Relaxed structures from a DFT study of WCl5 adsorbed on amorphous InGaZnO4 with 6.9 OH per nm²

They can include metastable forms and reference structures, such as a clean host or a free molecule. Learned potentials proposed many of the starting structures, and made any amorphous part.

A slab (Cl5Ga12H14In12O55WZn12, net moment 1 μB), relaxed in r2SCAN+rVV10 with the first 49 atoms held:
111
Lattice="10.829 0 0 0.3179 10.7511 0 0 0 33" pbc="T T F"
H 6.159 1.301 5.038
H 9.985 6.903 5
O 6.706 1.677 5.732
H 1.831 8.44 5.737
O 10.09 6.826 5.95
H 6.772 5.285 6.134
O 8.868 9.608 6.05
O 2.513 8.651 6.381
H 3.297 10.146 6.561
Zn 3.717 7.121 6.902
Zn 6.086 3.032 7.03
O 6.423 4.947 6.963
O 2.601 5.678 7.016
In 7.698 0.346 7.124
Zn 0.766 6.134 7.088
Ga 9.493 8.29 7.071
O 3.888 10.652 7.162
O 5.386 7.717 7.442
O 4.489 2.702 8.114
O 0.259 7.92 8.051
O 1.716 3.176 8.243
Zn 1.709 9.127 8.236
Ga 4.83 9.322 8.173
O 7.258 2.042 8.269
In 2.622 1.39 8.402
H 9.552 5.044 8.396
O 10.501 5.272 8.447
O 8.415 7.617 8.45
O 6.345 10.305 8.376
In 3.377 4.463 8.578
In 6.727 6.307 8.645
O 9.246 10.389 8.787
O 0.994 0.127 8.881
O 3.435 8.629 9.243
In 5.629 1.426 9.6
O 8.09 4.944 9.619
O 4.987 5.459 9.582
Ga 10.218 0.599 9.681
O 9.913 2.411 9.734
Zn 8.079 2.971 9.749
In 10.23 7.105 9.838
In 7.68 9.351 9.783
In 0.573 3.853 9.89
O 3.678 0.929 10.12
O 2.184 5.177 10.183
Zn 4.381 7.154 10.381
O 6.287 7.765 10.385
O 6.467 2.804 10.964
Zn 2.419 8.977 10.968
O 6.594 0.109 10.943
O 0.564 8.5 10.901
Zn 5.707 4.607 11.241
O 10.424 5.514 11.207
O 1.528 2.382 11.3
Ga 8.694 4.978 11.423
O 8.786 8.316 11.363
O 10.031 0.357 11.563
Ga 2.893 1.218 11.786
O 3.239 7.361 11.865
Ga 10.246 9.321 12.089
O 8.933 3.292 12.225
O 7.179 5.686 12.188
Ga 7.145 7.566 12.199
In 2.231 5.476 12.258
O 2.831 10.233 12.342
O 4.199 4.682 12.501
In 6.348 1.256 12.578
In 10.766 2.202 12.633
O 4.287 1.746 12.91
O 5.853 8.657 13
Zn 4.011 8.613 13.151
O 0.932 4.054 13.618
Ga 4.671 3.404 13.67
O 1.22 6.627 13.745
O 6.463 2.993 13.942
Ga 8.187 3.501 13.92
O 10.632 9.595 13.895
O 7.125 0.052 14.02
O 1.278 1.336 14.037
O 8.035 7.807 13.985
Zn 1.738 10.213 14.06
H 1.765 7.301 14.206
O 9.282 2.035 14.533
O 9.076 4.939 14.514
Ga 6.835 9.151 14.53
Zn 8.921 0.11 14.621
Ga 10.956 5.44 14.746
O 2.79 8.673 14.652
O 3.705 3.68 15.208
In 1.723 2.837 15.344
Ga 8.345 6.5 15.258
H 9.788 2.173 15.372
H 3.269 8.753 15.488
Zn 10.433 8.616 15.675
O 10.105 6.799 15.799
O 5.658 8.843 15.876
H 4.188 3.633 16.041
O 8.77 9.617 16.078
O 0.97 4.591 16.22
O 6.904 6.067 16.218
H 6.311 6.83 16.293
O 10.803 1.872 16.604
H 5.858 9.331 16.68
Cl 1.121 9.723 17.009
H 8.758 9.994 16.97
H 0.563 4.617 17.095
Cl 2.72 1.768 17.422
W 0.327 1.21 18.203
Cl 9.05 0.511 18.813
Cl 0.136 3.212 19.312
Cl 1.484 0.182 19.916

A slab (Cl5Ga12H14In12O55WZn12, net moment 1 μB), relaxed in r2SCAN+rVV10 with the first 49 atoms held:
111
Lattice="10.829 0 0 0.3179 10.7511 0 0 0 33" pbc="T T F"
H 6.159 1.301 5.038
H 9.985 6.903 5
O 6.706 1.677 5.732
H 1.831 8.44 5.737
O 10.09 6.826 5.95
H 6.772 5.285 6.134
O 8.868 9.608 6.05
O 2.513 8.651 6.381
H 3.297 10.146 6.561
Zn 3.717 7.121 6.902
Zn 6.086 3.032 7.03
O 6.423 4.947 6.963
O 2.601 5.678 7.016
In 7.698 0.346 7.124
Zn 0.766 6.134 7.088
Ga 9.493 8.29 7.071
O 3.888 10.652 7.162
O 5.386 7.717 7.442
O 4.489 2.702 8.114
O 0.259 7.92 8.051
O 1.716 3.176 8.243
Zn 1.709 9.127 8.236
Ga 4.83 9.322 8.173
O 7.258 2.042 8.269
In 2.622 1.39 8.402
H 9.552 5.044 8.396
O 10.501 5.272 8.447
O 8.415 7.617 8.45
O 6.345 10.305 8.376
In 3.377 4.463 8.578
In 6.727 6.307 8.645
O 9.246 10.389 8.787
O 0.994 0.127 8.881
O 3.435 8.629 9.243
In 5.629 1.426 9.6
O 8.09 4.944 9.619
O 4.987 5.459 9.582
Ga 10.218 0.599 9.681
O 9.913 2.411 9.734
Zn 8.079 2.971 9.749
In 10.23 7.105 9.838
In 7.68 9.351 9.783
In 0.573 3.853 9.89
O 3.678 0.929 10.12
O 2.184 5.177 10.183
Zn 4.381 7.154 10.381
O 6.287 7.765 10.385
O 6.467 2.804 10.964
Zn 2.419 8.977 10.968
O 0.566 8.513 10.892
O 6.582 0.091 10.965
O 10.402 5.514 11.198
O 1.539 2.356 11.276
Zn 5.674 4.596 11.285
Ga 8.673 4.969 11.437
O 8.786 8.319 11.356
O 10.008 0.353 11.542
Ga 2.929 1.221 11.824
O 3.261 7.339 11.867
Ga 10.242 9.332 12.075
O 8.905 3.284 12.196
O 7.152 5.703 12.178
Ga 7.163 7.556 12.171
In 2.257 5.451 12.251
O 2.915 10.195 12.345
In 6.506 1.311 12.569
In 10.754 2.176 12.596
O 4.215 4.64 12.629
O 4.404 1.703 12.877
Zn 4.032 8.615 13.116
O 5.887 8.637 13.089
O 0.984 4.102 13.538
O 1.109 6.705 13.588
Ga 4.717 3.316 13.754
O 1.451 1.339 13.891
O 10.666 9.663 13.856
O 7.39 0.082 13.992
O 6.555 2.983 13.994
Ga 8.344 3.411 13.992
H 1.725 7.332 14.049
O 8.152 7.831 13.961
Zn 1.845 10.22 14.085
O 9.105 5.015 14.402
Ga 7.001 9.215 14.419
O 9.612 2.163 14.511
Ga 10.954 5.487 14.63
O 2.743 8.502 14.562
Zn 9.172 0.352 14.656
In 1.617 2.858 15.219
Ga 8.389 6.513 15.239
O 3.726 3.32 15.338
H 3.056 8.43 15.474
Zn 10.639 8.575 15.453
O 10.148 6.851 15.806
H 4.136 2.742 15.997
O 1.036 4.689 16.087
O 1.154 9.885 16.231
Cl 3.669 0.197 16.265
O 7.006 6.05 16.258
O 6.835 9.133 16.25
O 9.234 9.969 16.434
H 6.585 6.826 16.642
H 6.094 9.649 16.599
H 8.254 9.685 16.562
H 0.692 4.83 16.974
H 9.65 10.153 17.302
Cl 0.892 1.858 17.425
W 2.101 10.262 17.694
Cl 3.024 8.147 17.884
Cl 11.063 9.776 19.041
Cl 2.938 0.381 19.501

A slab (Cl5Ga12H14In12O55WZn12, net moment 1 μB), relaxed in r2SCAN+rVV10 with the first 49 atoms held:
111
Lattice="10.829 0 0 0.3179 10.7511 0 0 0 33" pbc="T T F"
H 6.159 1.301 5.038
H 9.985 6.903 5
O 6.706 1.677 5.732
H 1.831 8.44 5.737
O 10.09 6.826 5.95
H 6.772 5.285 6.134
O 8.868 9.608 6.05
O 2.513 8.651 6.381
H 3.297 10.146 6.561
Zn 3.717 7.121 6.902
Zn 6.086 3.032 7.03
O 6.423 4.947 6.963
O 2.601 5.678 7.016
In 7.698 0.346 7.124
Zn 0.766 6.134 7.088
Ga 9.493 8.29 7.071
O 3.888 10.652 7.162
O 5.386 7.717 7.442
O 4.489 2.702 8.114
O 0.259 7.92 8.051
O 1.716 3.176 8.243
Zn 1.709 9.127 8.236
Ga 4.83 9.322 8.173
O 7.258 2.042 8.269
In 2.622 1.39 8.402
H 9.552 5.044 8.396
O 10.501 5.272 8.447
O 8.415 7.617 8.45
O 6.345 10.305 8.376
In 3.377 4.463 8.578
In 6.727 6.307 8.645
O 9.246 10.389 8.787
O 0.994 0.127 8.881
O 3.435 8.629 9.243
In 5.629 1.426 9.6
O 8.09 4.944 9.619
O 4.987 5.459 9.582
Ga 10.218 0.599 9.681
O 9.913 2.411 9.734
Zn 8.079 2.971 9.749
In 10.23 7.105 9.838
In 7.68 9.351 9.783
In 0.573 3.853 9.89
O 3.678 0.929 10.12
O 2.184 5.177 10.183
Zn 4.381 7.154 10.381
O 6.287 7.765 10.385
O 6.467 2.804 10.964
Zn 2.419 8.977 10.968
O 0.582 8.491 10.911
O 6.552 0.073 10.982
O 1.522 2.36 11.212
O 10.405 5.507 11.199
Zn 5.682 4.586 11.287
O 8.806 8.302 11.324
Ga 8.69 4.935 11.439
O 10.014 0.335 11.522
Ga 2.928 1.289 11.831
O 3.333 7.414 11.937
Ga 7.22 7.501 12.146
Ga 10.238 9.318 12.088
O 8.9 3.252 12.212
O 7.174 5.665 12.177
In 2.329 5.473 12.262
O 2.976 10.198 12.323
In 10.738 2.152 12.533
In 6.563 1.322 12.575
O 4.266 4.673 12.669
O 4.453 1.793 12.768
Zn 4.21 8.86 12.941
O 5.993 8.537 13.111
O 1.024 4.112 13.514
O 1.572 1.345 13.701
O 1.28 6.653 13.701
Ga 4.767 3.32 13.775
O 10.716 9.639 13.826
O 7.587 0.044 13.89
O 8.252 7.801 13.928
O 6.608 2.966 14.003
Ga 8.407 3.387 14.038
Zn 1.814 10.238 13.959
H 1.776 7.335 14.202
Ga 7.148 9.226 14.346
O 9.159 5.004 14.406
O 9.736 2.163 14.505
Ga 0.18 5.454 14.665
Zn 9.251 0.339 14.809
In 1.606 2.793 15.123
Cl 4.748 10.636 15.078
Ga 8.48 6.529 15.242
O 2.068 8.753 15.167
O 3.714 3.246 15.322
Zn 10.908 8.56 15.513
O 10.234 6.849 15.799
H 2.722 8.797 15.883
H 4.15 2.776 16.051
O 0.936 4.486 16.145
O 7.107 5.999 16.246
O 6.87 9.088 16.209
O 10.424 10.287 16.416
H 0.49 0.672 16.686
H 6.614 6.708 16.669
O 1.19 1.386 16.773
Cl 7.165 1.16 16.978
H 0.465 4.514 16.982
H 1.971 1.021 17.23
H 9.832 10.288 17.178
W 5.905 10.142 17.277
Cl 4.192 8.574 17.681
Cl 4.081 1.138 17.986
Cl 6.79 9.723 19.328

A slab (Cl5Ga12H14In12O55WZn12, net moment 1 μB), relaxed in r2SCAN+rVV10 with the first 49 atoms held:
111
Lattice="10.829 0 0 0.3179 10.7511 0 0 0 33" pbc="T T F"
H 6.159 1.301 5.038
H 9.985 6.903 5
O 6.706 1.677 5.732
H 1.831 8.44 5.737
O 10.09 6.826 5.95
H 6.772 5.285 6.134
O 8.868 9.608 6.05
O 2.513 8.651 6.381
H 3.297 10.146 6.561
Zn 3.717 7.121 6.902
Zn 6.086 3.032 7.03
O 6.423 4.947 6.963
O 2.601 5.678 7.016
In 7.698 0.346 7.124
Zn 0.766 6.134 7.088
Ga 9.493 8.29 7.071
O 3.888 10.652 7.162
O 5.386 7.717 7.442
O 4.489 2.702 8.114
O 0.259 7.92 8.051
O 1.716 3.176 8.243
Zn 1.709 9.127 8.236
Ga 4.83 9.322 8.173
O 7.258 2.042 8.269
In 2.622 1.39 8.402
H 9.552 5.044 8.396
O 10.501 5.272 8.447
O 8.415 7.617 8.45
O 6.345 10.305 8.376
In 3.377 4.463 8.578
In 6.727 6.307 8.645
O 9.246 10.389 8.787
O 0.994 0.127 8.881
O 3.435 8.629 9.243
In 5.629 1.426 9.6
O 8.09 4.944 9.619
O 4.987 5.459 9.582
Ga 10.218 0.599 9.681
O 9.913 2.411 9.734
Zn 8.079 2.971 9.749
In 10.23 7.105 9.838
In 7.68 9.351 9.783
In 0.573 3.853 9.89
O 3.678 0.929 10.12
O 2.184 5.177 10.183
Zn 4.381 7.154 10.381
O 6.287 7.765 10.385
O 6.467 2.804 10.964
Zn 2.419 8.977 10.968
O 6.803 0.213 10.893
O 0.59 8.473 10.92
O 1.523 2.354 11.219
O 10.412 5.54 11.218
Zn 5.704 4.585 11.263
Ga 8.669 5.007 11.434
O 8.805 8.285 11.361
O 10.061 0.329 11.528
Ga 2.893 1.237 11.838
O 3.321 7.394 11.945
Ga 10.223 9.316 12.045
O 8.905 3.303 12.139
O 7.147 5.737 12.169
Ga 7.159 7.601 12.178
In 2.292 5.499 12.258
O 2.907 10.159 12.395
In 10.706 2.185 12.515
In 6.451 1.186 12.608
O 4.223 4.643 12.6
O 6.055 8.983 12.713
O 4.381 1.686 12.873
Zn 4.201 8.735 13.065
O 0.985 4.162 13.495
O 1.5 1.387 13.716
Ga 4.747 3.318 13.71
O 1.29 6.713 13.823
O 10.586 9.625 13.829
O 6.556 2.943 13.948
Ga 8.328 3.378 13.928
Zn 1.63 10.276 13.885
O 7.855 7.789 14.097
O 7.194 0.076 14.209
O 9.075 4.996 14.314
O 9.588 2.103 14.416
H 1.908 7.111 14.45
Ga 6.68 9.202 14.505
Ga 10.908 5.451 14.647
Zn 9.008 0.34 14.756
O 4.867 8.766 14.93
In 1.677 2.861 15.088
Ga 8.288 6.421 15.234
O 3.742 3.368 15.287
Zn 10.483 8.552 15.47
H 4.432 9.135 15.705
O 10.061 6.787 15.762
H 4.146 2.768 15.944
Cl 1.969 9.247 15.944
O 0.837 4.475 16.112
O 7.046 5.717 16.302
O 9.525 10.01 16.395
O 7.103 9.165 16.517
H 6.422 6.366 16.637
H 8.029 9.543 16.651
Cl 4.52 0.759 16.845
O 1.645 1.484 16.755
H 0.423 4.508 16.978
H 6.481 9.742 16.99
H 10.019 10.351 17.157
W 2.345 0.392 17.938
Cl 3.647 9.161 18.677
Cl 0.637 10.567 18.944
Cl 2.918 1.785 19.611

A slab (Ga12H14In12O55Zn12), relaxed in r2SCAN+rVV10 with the first 49 atoms held:
105
Lattice="10.829 0 0 0.3179 10.7511 0 0 0 29" pbc="T T F"
H 6.159 1.301 5.038
H 9.985 6.903 5
O 6.706 1.677 5.732
H 1.831 8.44 5.737
O 10.09 6.826 5.95
H 6.772 5.285 6.134
O 8.868 9.608 6.05
O 2.513 8.651 6.381
H 3.297 10.146 6.561
Zn 3.717 7.121 6.902
Zn 6.086 3.032 7.03
O 6.423 4.947 6.963
O 2.601 5.678 7.016
In 7.698 0.346 7.124
Zn 0.766 6.134 7.088
Ga 9.493 8.29 7.071
O 3.888 10.652 7.162
O 5.386 7.717 7.442
O 4.489 2.702 8.114
O 0.259 7.92 8.051
O 1.716 3.176 8.243
Zn 1.709 9.127 8.236
Ga 4.83 9.322 8.173
O 7.258 2.042 8.269
In 2.622 1.39 8.402
H 9.552 5.044 8.396
O 10.501 5.272 8.447
O 8.415 7.617 8.45
O 6.345 10.305 8.376
In 3.377 4.463 8.578
In 6.727 6.307 8.645
O 9.246 10.389 8.787
O 0.994 0.127 8.881
O 3.435 8.629 9.243
In 5.629 1.426 9.6
O 8.09 4.944 9.619
O 4.987 5.459 9.582
Ga 10.218 0.599 9.681
O 9.913 2.411 9.734
Zn 8.079 2.971 9.749
In 10.23 7.105 9.838
In 7.68 9.351 9.783
In 0.573 3.853 9.89
O 3.678 0.929 10.12
O 2.184 5.177 10.183
Zn 4.381 7.154 10.381
O 6.287 7.765 10.385
O 6.467 2.804 10.964
Zn 2.419 8.977 10.968
O 0.585 8.575 10.676
O 6.609 0.106 10.967
O 10.398 5.541 11.217
O 1.527 2.343 11.271
Zn 5.702 4.603 11.269
O 8.792 8.289 11.332
Ga 8.671 4.995 11.432
O 9.974 0.308 11.544
Ga 2.928 1.191 11.843
O 3.298 7.373 11.916
Ga 10.307 9.253 12
O 8.87 3.293 12.195
O 7.162 5.726 12.198
Ga 7.157 7.584 12.162
In 2.343 5.479 12.273
O 2.906 10.188 12.334
In 10.673 2.104 12.492
In 6.616 1.325 12.571
O 4.263 4.601 12.612
O 4.452 1.643 12.905
O 5.937 8.739 13.053
Zn 4.047 8.755 13.138
O 0.869 4.205 13.417
O 0.294 8.895 13.53
Ga 4.739 3.262 13.734
O 1.51 1.311 13.766
O 7.649 0.139 13.974
O 6.587 2.988 14.029
Ga 8.379 3.456 14.002
O 8.159 7.875 13.998
O 1.789 6.379 14.177
Zn 1.605 10.206 14.193
H 2.001 7.319 14.334
Ga 7.091 9.336 14.357
O 9.73 2.279 14.515
O 9.1 5.056 14.476
Ga 0.178 5.532 14.679
O 2.982 8.865 14.781
In 1.451 2.884 14.947
Zn 9.201 0.535 15.148
O 3.575 3.329 15.239
Ga 8.423 6.578 15.269
Zn 10.62 8.635 15.386
H 3.681 4.145 15.744
H 3.329 8.764 15.67
O 10.217 6.883 15.778
O 11.05 10.376 15.809
O 6.525 9.383 16.12
O 0.788 4.382 16.203
H 5.679 9.832 16.214
O 7.115 6.355 16.467
H 6.673 7.202 16.606
H 10.895 4.19 16.81
H 7.661 10.491 16.773
O 8.086 0.38 16.939
H 9.016 10.693 17.542
